Relaxed crystal structures

KNbMo2Se6 (P-62m), relaxed in r2SCAN:
{"group": "P-62m", "cell": {"a": 5.872, "c": 8.604}, "sites": [["K", "1b", 0, 0, 0.5], ["Nb", "1a", 0, 0, 0], ["Mo", "2c", "1/3", "2/3", 0], ["Se", "6i", 0.3411, 0, 0.1913]]}

Ba4Mo3Se7 (Fm-3m), relaxed in r2SCAN:
{"group": "Fm-3m", "cell": {"a": 14.903}, "sites": [["Ba", "32f", 0.3561, 0.3561, 0.3561], ["Mo", "24e", 0.1258, 0, 0], ["Se", "32f", 0.1275, 0.1275, 0.1275], ["Se", "24e", 0.3056, 0, 0]]}

K4Li4Mo3Se7 (Fm-3m), relaxed in r2SCAN:
{"group": "Fm-3m", "cell": {"a": 15.084}, "sites": [["K", "24d", 0, 0.25, 0.25], ["K", "8c", 0.25, 0.25, 0.25], ["Li", "32f", 0.4093, 0.4093, 0.4093], ["Mo", "24e", 0.1242, 0, 0], ["Se", "32f", 0.1244, 0.1244, 0.1244], ["Se", "24e", 0.3068, 0, 0]]}

Na2Mo3Se4 (P-1), relaxed in r2SCAN:
{"group": "P-1", "cell": {"a": 7.138, "b": 7.336, "c": 7.281, "alpha": 91.72, "beta": 90.12, "gamma": 93.75}, "sites": [["Na", "2i", 0.3154, 0.9341, 0.079], ["Na", "2i", 0.0648, 0.2985, 0.9302], ["Mo", "2i", 0.4241, 0.5493, 0.2618], ["Mo", "2i", 0.2521, 0.4235, 0.5551], ["Mo", "2i", 0.547, 0.2606, 0.4226], ["Se", "2i", 0.7121, 0.3862, 0.1276], ["Se", "2i", 0.1366, 0.7132, 0.3963], ["Se", "2i", 0.3687, 0.1308, 0.7129], ["Se", "2i", 0.2265, 0.2416, 0.257]]}

K2Mo3Se4 (Pm-3m), relaxed in r2SCAN:
{"group": "Pm-3m", "cell": {"a": 7.748}, "sites": [["K", "1b", 0.5, 0.5, 0.5], ["K", "3c", 0, 0.5, 0.5], ["Mo", "6e", 0.2377, 0, 0], ["Se", "8g", 0.2364, 0.2364, 0.2364]]}

Na2Mo3Se4 (P-1), relaxed in r2SCANh:
{"group": "P-1", "cell": {"a": 7.1, "b": 7.216, "c": 7.434, "alpha": 83.2, "beta": 89.91, "gamma": 82.35}, "sites": [["Na", "1a", 0, 0, 0], ["Na", "1f", 0.5, 0, 0.5], ["Na", "2i", 0.0418, 0.7363, 0.4321], ["Mo", "2i", 0.2509, 0.5869, 0.0472], ["Mo", "2i", 0.4282, 0.4678, 0.7656], ["Mo", "2i", 0.4534, 0.2557, 0.0818], ["Se", "2i", 0.1406, 0.3183, 0.8909], ["Se", "2i", 0.23, 0.8017, 0.7391], ["Se", "2i", 0.2839, 0.3821, 0.3693], ["Se", "2i", 0.3664, 0.8665, 0.1965]]}

Li3NbMo2Se4 (P-1), relaxed in r2SCANh:
{"group": "P-1", "cell": {"a": 7.178, "b": 7.207, "c": 7.124, "alpha": 93.66, "beta": 94.51, "gamma": 94.27}, "sites": [["Li", "2i", 0.3148, 0.9065, 0.1272], ["Li", "2i", 0.1317, 0.3143, 0.9022], ["Li", "2i", 0.9066, 0.1251, 0.318], ["Nb", "2i", 0.4221, 0.5415, 0.2505], ["Mo", "2i", 0.2508, 0.4194, 0.5412], ["Mo", "2i", 0.5437, 0.2524, 0.4221], ["Se", "2i", 0.7174, 0.3689, 0.1301], ["Se", "2i", 0.1245, 0.7098, 0.3727], ["Se", "2i", 0.37, 0.1235, 0.7098], ["Se", "2i", 0.2193, 0.2154, 0.2205]]}

Li5TaMo5Se8 (P1), relaxed in r2SCANh:
{"group": "P1", "cell": {"a": 7.04, "b": 7.13, "c": 7.007, "alpha": 92.34, "beta": 93.93, "gamma": 95.83}, "sites": [["Li", "1a", 0.315, 0.91, 0.12], ["Li", "1a", 0.6776, 0.0583, 0.9464], ["Li", "1a", 0.0309, 0.3312, 1.0232], ["Li", "1a", 0.8535, 0.6886, 0.1619], ["Li", "1a", 0, 0.9724, 0.5716], ["Ta", "1a", 0.4011, 0.5131, 0.3107], ["Mo", "1a", 0.5638, 0.428, 0.8118], ["Mo", "1a", 0.2317, 0.384, 0.6129], ["Mo", "1a", 0.7354, 0.5547, 0.5153], ["Mo", "1a", 0.5277, 0.2222, 0.4843], ["Mo", "1a", 0.4401, 0.718, 0.6417], ["Se", "1a", 0.7026, 0.3493, 0.1867], ["Se", "1a", 0.2731, 0.5876, 0.9389], ["Se", "1a", 0.1097, 0.6736, 0.4378], ["Se", "1a", 0.8566, 0.2632, 0.6913], ["Se", "1a", 0.3534, 0.0899, 0.7843], ["Se", "1a", 0.612, 0.856, 0.3464], ["Se", "1a", 0.1897, 0.178, 0.2962], ["Se", "1a", 0.7776, 0.7551, 0.8307]]}

Na3LiW4Mo2Se8 (P-1), relaxed in r2SCANh:
{"group": "P-1", "cell": {"a": 6.995, "b": 7.023, "c": 7.521, "alpha": 82.89, "beta": 89.92, "gamma": 82.37}, "sites": [["Li", "1a", 0, 0, 0], ["Na", "1f", 0.5, 0, 0.5], ["Na", "2i", 0.0396, 0.7478, 0.4298], ["W", "2i", 0.2474, 0.588, 0.0461], ["Mo", "2i", 0.4251, 0.466, 0.7658], ["W", "2i", 0.4543, 0.2493, 0.0823], ["Se", "2i", 0.1358, 0.3043, 0.8938], ["Se", "2i", 0.2212, 0.813, 0.7417], ["Se", "2i", 0.2803, 0.3796, 0.3661], ["Se", "2i", 0.3601, 0.8748, 0.1956]]}

K2NaLiMo6Se8 (P-1), relaxed in r2SCAN:
{"group": "P-1", "cell": {"a": 7.07, "b": 7.02, "c": 8.328, "alpha": 80.1, "beta": 90.03, "gamma": 82.81}, "sites": [["Li", "1a", 0, 0, 0], ["Na", "1f", 0.5, 0, 0.5], ["K", "2i", 0.0419, 0.756, 0.4275], ["Mo", "2i", 0.247, 0.5862, 0.0417], ["Mo", "2i", 0.4273, 0.4797, 0.7923], ["Mo", "2i", 0.4536, 0.2423, 0.0745], ["Se", "2i", 0.1374, 0.3125, 0.9004], ["Se", "2i", 0.2272, 0.8227, 0.7598], ["Se", "2i", 0.2857, 0.3601, 0.3289], ["Se", "2i", 0.3695, 0.8611, 0.1827]]}

K3LiMo6Se8 (P-1), relaxed in r2SCANh:
{"group": "P-1", "cell": {"a": 7.01, "b": 7.061, "c": 8.605, "alpha": 81.73, "beta": 89.5, "gamma": 82.93}, "sites": [["Li", "1a", 0, 0, 0], ["K", "1f", 0.5, 0, 0.5], ["K", "2i", 0.0393, 0.7557, 0.4238], ["Mo", "2i", 0.2441, 0.5859, 0.038], ["Mo", "2i", 0.4335, 0.4718, 0.8013], ["Mo", "2i", 0.4532, 0.247, 0.0718], ["Se", "2i", 0.1408, 0.3063, 0.9017], ["Se", "2i", 0.2269, 0.8071, 0.7673], ["Se", "2i", 0.2731, 0.3733, 0.3118], ["Se", "2i", 0.362, 0.866, 0.1731]]}

Cs3LiMo6Se8 (P-1), relaxed in r2SCAN:
{"group": "P-1", "cell": {"a": 7.052, "b": 7.106, "c": 9.532, "alpha": 81.95, "beta": 89.53, "gamma": 83.78}, "sites": [["Li", "1a", 0, 0, 0], ["Cs", "1f", 0.5, 0, 0.5], ["Cs", "2i", 0.0329, 0.762, 0.4143], ["Mo", "2i", 0.2439, 0.5854, 0.0344], ["Mo", "2i", 0.4343, 0.4699, 0.8209], ["Mo", "2i", 0.4517, 0.247, 0.0659], ["Se", "2i", 0.1402, 0.3053, 0.9114], ["Se", "2i", 0.2307, 0.7997, 0.7882], ["Se", "2i", 0.2709, 0.374, 0.2802], ["Se", "2i", 0.3661, 0.8652, 0.156]]}

K3LiMo3Se5 (P-1), relaxed in r2SCAN:
{"group": "P-1", "cell": {"a": 7.124, "b": 8.247, "c": 11.35, "alpha": 103.46, "beta": 78.2, "gamma": 74.58}, "sites": [["K", "2i", 0.3861, 0.3541, 0.378], ["K", "2i", 0.9735, 0.5913, 0.3017], ["K", "2i", 0.2808, 0.9387, 0.4313], ["Li", "2i", 0.6128, 0.67, 0.0874], ["Mo", "2i", 0.7159, 0.0857, 0.0365], ["Mo", "2i", -0.021, 0.0997, 0.173], ["Mo", "2i", 0.9848, 0.7957, 0.0289], ["Se", "2i", 0.2802, 0.2212, 0.1], ["Se", "2i", 0.2353, 0.7983, 0.16], ["Se", "2i", 0.6899, 0.9596, 0.2347], ["Se", "2i", 0.7123, 0.3942, 0.1663], ["Se", "2i", -0.0653, 0.2695, 0.4215]]}
